Relaxed structures from a DFT study of interstitial O in SiC (P63mc)

They can include metastable forms and reference structures, such as a clean host or a free molecule. Learned potentials proposed many of the starting structures, and made any amorphous part.

A periodic cell (C200OSi200, charge -2), relaxed in r2SCAN:
401
Lattice="15.3894 0 0 -7.6947 13.3276 0 0 0 20.1543" pbc="T T T"
Si 0.009 0.014 -0.001
Si 3.068 0.014 -0.001
Si 9.233 0 -0.001
Si 7.697 2.668 -0.001
Si 10.769 2.668 -0.001
Si 1.538 2.763 0.042
Si -3.062 5.333 -0.001
Si 0.084 5.283 0.042
Si 2.993 5.283 0.042
Si 6.139 5.333 -0.001
Si 9.233 5.333 -0.001
Si -4.615 7.996 -0.001
Si -1.532 7.982 -0.001
Si 4.609 7.982 -0.001
Si 7.692 7.996 -0.001
Si -6.156 10.665 -0.001
Si -3.08 10.662 -0.001
Si -0.004 10.664 -0.001
Si 3.081 10.664 -0.001
Si 6.156 10.662 -0.001
Si -1.54 13.324 -0.001
Si 4.617 13.324 -0.001
O 1.538 4.443 0.662
C 6.158 -0.001 1.891
C 9.233 0 1.89
C 12.308 -0.001 1.891
C -1.54 2.666 1.892
C 4.617 2.666 1.892
C 7.697 2.664 1.891
C 10.769 2.664 1.891
C 6.177 5.33 1.892
C 9.233 5.331 1.89
C 12.29 5.33 1.892
C -4.619 7.998 1.89
C -1.549 8.016 1.892
C 1.538 7.997 1.892
C 4.625 8.016 1.892
C 7.695 7.998 1.89
C -6.156 10.661 1.89
C -3.078 10.663 1.89
C 0 10.666 1.891
C 3.077 10.666 1.891
C 6.155 10.663 1.89
C -4.605 13.31 1.892
C 7.682 13.31 1.892
C 1.538 2.546 1.983
C -0.104 5.391 1.983
C 3.181 5.391 1.983
Si 1.538 4.443 2.43
Si -0.002 1.754 2.54
Si 3.079 1.754 2.54
Si 6.15 1.781 2.516
Si 9.233 1.777 2.518
Si 12.317 1.781 2.516
Si 7.699 4.444 2.516
Si 10.767 4.444 2.516
Si -1.561 4.453 2.54
Si 4.638 4.453 2.54
Si -3.076 7.107 2.516
Si -0.02 7.122 2.54
Si 3.097 7.122 2.54
Si 6.153 7.107 2.516
Si 9.233 7.108 2.516
Si -4.617 9.774 2.516
Si -1.543 9.778 2.516
Si 1.538 9.768 2.516
Si 4.62 9.777 2.516
Si 7.694 9.774 2.516
Si -6.156 12.442 2.516
Si -3.077 12.435 2.516
Si 0 12.44 2.518
Si 3.077 12.44 2.518
Si 6.154 12.435 2.516
C -0.015 1.771 4.439
C 3.091 1.771 4.439
C 6.159 1.775 4.418
C 9.233 1.777 4.417
C 12.307 1.775 4.418
C -1.552 4.434 4.439
C 1.538 4.443 4.413
C 4.629 4.434 4.439
C 7.697 4.443 4.418
C 10.769 4.443 4.418
C -3.077 7.108 4.419
C 0.001 7.124 4.439
C 3.076 7.124 4.439
C 6.154 7.108 4.419
C 9.233 7.108 4.416
C -4.617 9.774 4.416
C -1.541 9.777 4.418
C 1.538 9.779 4.418
C 4.617 9.777 4.418
C 7.694 9.774 4.416
C -6.156 12.441 4.419
C -3.077 12.437 4.418
C 0 12.44 4.417
C 3.077 12.44 4.417
C 6.154 12.437 4.418
Si 3.08 0.002 5.042
Si 6.155 0.001 5.036
Si 9.233 0 5.036
Si 12.311 0.001 5.036
Si 15.386 0.002 5.042
Si 1.538 2.677 5.025
Si 4.621 2.663 5.048
Si 7.694 2.666 5.036
Si 10.772 2.666 5.036
Si 13.845 2.663 5.048
Si 0.009 5.326 5.025
Si 3.068 5.326 5.025
Si 6.155 5.329 5.042
Si 9.233 5.331 5.037
Si 12.311 5.329 5.042
Si -4.616 7.996 5.036
Si -1.537 7.999 5.042
Si 1.538 8.002 5.048
Si 4.614 7.999 5.042
Si 7.692 7.996 5.036
Si -6.156 10.665 5.036
Si -3.078 10.663 5.037
Si 0 10.663 5.036
Si 3.077 10.663 5.036
Si 6.154 10.663 5.037
C 6.155 0 6.929
C 9.233 0 6.929
C 12.311 0 6.929
C 1.538 2.664 6.93
C 4.62 2.664 6.939
C 7.695 2.666 6.929
C 10.772 2.666 6.929
C 13.847 2.664 6.939
C -0.003 5.333 6.93
C 3.079 5.333 6.93
C 6.159 5.333 6.935
C 9.233 5.333 6.93
C 12.307 5.333 6.935
C -4.618 7.997 6.929
C -1.543 7.999 6.935
C 1.538 8.001 6.939
C 4.62 7.999 6.935
C 7.695 7.997 6.929
C -6.156 10.662 6.929
C -3.08 10.662 6.93
C -0.001 10.663 6.929
C 3.078 10.663 6.929
C 6.156 10.662 6.93
C -4.617 13.324 6.935
C 7.694 13.324 6.935
Si 1.538 0.891 7.557
Si 4.616 0.888 7.56
Si 7.694 0.889 7.556
Si 10.773 0.889 7.556
Si 13.851 0.888 7.56
Si 0.001 3.556 7.555
Si 3.075 3.556 7.555
Si 6.155 3.555 7.56
Si 9.233 3.555 7.557
Si 12.311 3.555 7.56
Si -1.538 6.219 7.557
Si 1.538 6.218 7.555
Si 4.615 6.219 7.557
Si 7.695 6.221 7.56
Si 10.772 6.221 7.56
Si -3.079 8.885 7.56
Si -0.001 8.885 7.56
Si 3.078 8.885 7.56
Si 6.156 8.885 7.56
Si 9.233 8.886 7.557
Si -4.618 11.55 7.56
Si -1.54 11.551 7.557
Si 1.538 11.55 7.556
Si 4.617 11.551 7.557
Si 7.695 11.55 7.56
C 1.538 0.888 9.455
C 4.616 0.887 9.456
C 7.694 0.889 9.453
C 10.772 0.889 9.453
C 13.85 0.887 9.456
C -0.001 3.554 9.454
C 3.078 3.554 9.454
C 6.157 3.555 9.456
C 9.233 3.556 9.453
C 12.31 3.555 9.456
C -1.541 6.221 9.455
C 1.538 6.22 9.454
C 4.617 6.221 9.455
C 7.695 6.221 9.456
C 10.771 6.221 9.456
C -3.08 8.886 9.456
C -0.002 8.886 9.456
C 3.079 8.886 9.456
C 6.157 8.886 9.456
C 9.233 8.885 9.455
C -4.618 11.549 9.456
C 7.695 11.549 9.456
C -1.541 11.55 9.453
C 1.538 11.551 9.453
C 4.617 11.55 9.453
Si 0 0 10.077
Si 3.077 0 10.077
Si 6.155 -0.001 10.076
Si 9.233 0 10.075
Si 12.312 -0.001 10.076
Si -1.539 2.666 10.075
Si 1.538 2.666 10.075
Si 4.616 2.666 10.075
Si 7.695 2.667 10.076
Si 10.771 2.667 10.076
Si -3.079 5.333 10.077
Si 0 5.331 10.075
Si 3.077 5.331 10.075
Si 6.156 5.333 10.077
Si 9.233 5.332 10.078
Si -4.618 7.997 10.079
Si -1.541 7.997 10.077
Si 1.538 7.996 10.075
Si 4.617 7.997 10.077
Si 7.695 7.997 10.079
Si -6.156 10.662 10.079
Si -3.079 10.662 10.078
Si -0.002 10.662 10.076
Si 3.078 10.662 10.076
Si 6.156 10.662 10.078
C 0 -0.001 11.965
C 3.077 -0.001 11.965
C 6.155 -0.001 11.963
C 9.233 0 11.964
C 12.311 -0.001 11.963
C 1.538 2.665 11.962
C 4.617 2.665 11.963
C 7.696 2.667 11.963
C 10.771 2.667 11.963
C 13.849 2.665 11.963
C -3.08 5.332 11.965
C -0.001 5.332 11.962
C 3.078 5.332 11.962
C 6.156 5.332 11.965
C 9.233 5.332 11.967
C -4.618 7.997 11.968
C -1.541 7.998 11.965
C 1.538 7.998 11.963
C 4.618 7.998 11.965
C 7.695 7.997 11.968
C -6.156 10.662 11.968
C -3.079 10.662 11.967
C -0.002 10.664 11.963
C 3.079 10.664 11.963
C 6.155 10.662 11.967
Si 0 1.777 12.595
Si 3.077 1.777 12.595
Si 6.158 1.776 12.592
Si 9.233 1.777 12.596
Si 12.309 1.776 12.592
Si -1.54 4.443 12.595
Si 1.538 4.443 12.596
Si 4.617 4.443 12.595
Si 7.694 4.443 12.598
Si 10.772 4.443 12.598
Si -3.078 7.108 12.6
Si -0.001 7.109 12.595
Si 3.078 7.109 12.595
Si 6.155 7.108 12.6
Si 9.233 7.108 12.6
Si -4.617 9.774 12.6
Si -1.539 9.774 12.598
Si 1.538 9.777 12.592
Si 4.616 9.774 12.598
Si 7.694 9.774 12.6
Si -6.156 12.44 12.6
Si -3.079 12.44 12.598
Si -0.001 12.44 12.596
Si 3.077 12.44 12.596
Si 6.155 12.44 12.598
C -0.002 1.776 14.484
C 3.079 1.776 14.484
C 6.162 1.774 14.479
C 9.233 1.777 14.489
C 12.304 1.774 14.479
C -1.542 4.442 14.484
C 1.538 4.443 14.484
C 4.618 4.442 14.484
C 7.694 4.443 14.492
C 10.772 4.443 14.492
C -3.078 7.108 14.493
C -0.001 7.111 14.484
C 3.078 7.111 14.484
C 6.155 7.108 14.493
C 9.233 7.108 14.494
C -4.617 9.774 14.494
C -1.539 9.774 14.492
C 1.538 9.782 14.479
C 4.616 9.774 14.492
C 7.694 9.774 14.494
C -6.156 12.44 14.493
C -3.078 12.44 14.492
C 0 12.44 14.489
C 3.077 12.44 14.488
C 6.155 12.44 14.492
Si 0 0.003 15.12
Si 3.077 0.003 15.12
Si 6.157 0.001 15.115
Si 9.233 0 15.116
Si 12.31 0.001 15.115
Si 1.538 2.665 15.115
Si 4.624 2.662 15.103
Si 7.695 2.664 15.115
Si 10.772 2.664 15.115
Si 13.842 2.662 15.103
Si -3.076 5.33 15.12
Si -0.001 5.332 15.115
Si 3.078 5.332 15.115
Si 6.153 5.33 15.12
Si 9.233 5.33 15.12
Si -4.616 7.996 15.12
Si -1.537 7.995 15.12
Si 1.538 8.006 15.103
Si 4.614 7.995 15.12
Si 7.693 7.996 15.12
Si -6.156 10.664 15.12
Si -3.077 10.663 15.12
Si 0.001 10.664 15.115
Si 3.076 10.664 15.115
Si 6.154 10.663 15.12
C 0 0.002 17.004
C 3.077 0.002 17.004
C 6.158 -0.001 17.001
C 9.233 0 17.002
C 12.308 -0.001 17.001
C 1.538 2.665 16.988
C 4.633 2.656 16.971
C 7.697 2.664 17.001
C 10.769 2.664 17.001
C 13.833 2.656 16.971
C -3.077 5.331 17.004
C -0.002 5.332 16.988
C 3.078 5.332 16.988
C 6.154 5.331 17.004
C 9.233 5.331 17.005
C -4.617 7.997 17.006
C -1.538 7.996 17.004
C 1.538 8.016 16.971
C 4.615 7.996 17.004
C 7.694 7.997 17.006
C -6.156 10.663 17.006
C -3.078 10.663 17.005
C 0 10.666 17.001
C 3.077 10.666 17.001
C 6.155 10.663 17.005
Si 4.618 0.891 17.634
Si 7.694 0.889 17.636
Si 10.772 0.889 17.636
Si 13.848 0.891 17.634
Si -0.019 3.544 17.615
Si 3.096 3.544 17.615
Si 6.155 3.552 17.634
Si 9.233 3.553 17.636
Si 12.312 3.552 17.634
Si 1.538 6.242 17.615
Si 7.691 6.218 17.64
Si 10.776 6.218 17.64
Si -3.075 8.883 17.64
Si 0.002 8.886 17.634
Si 3.075 8.886 17.634
Si 6.151 8.883 17.64
Si 9.233 8.886 17.639
Si -4.617 11.555 17.64
Si -1.538 11.552 17.636
Si 1.538 11.551 17.636
Si 4.615 11.552 17.636
Si 7.694 11.555 17.64
Si 1.538 0.9 17.655
Si -1.53 6.215 17.655
Si 4.607 6.215 17.655
C -0.091 3.502 19.449
C 3.168 3.502 19.449
C 1.538 6.325 19.449
C 1.538 0.901 19.538
C 4.628 0.875 19.528
C 7.696 0.888 19.531
C 10.77 0.888 19.531
C 13.838 0.875 19.528
C 6.173 3.551 19.528
C 9.233 3.554 19.53
C 12.293 3.551 19.528
C -1.529 6.214 19.538
C 4.606 6.214 19.538
C 7.694 6.219 19.532
C 10.772 6.219 19.532
C -3.077 8.886 19.532
C -0.007 8.903 19.528
C 3.084 8.903 19.528
C 6.154 8.886 19.532
C 9.233 8.886 19.532
C -4.617 11.552 19.532
C -1.539 11.551 19.53
C 1.538 11.553 19.531
C 4.616 11.551 19.53
C 7.693 11.552 19.532
Si 4.63 2.658 20.14
Si 13.836 2.658 20.14
Si 1.538 8.013 20.14
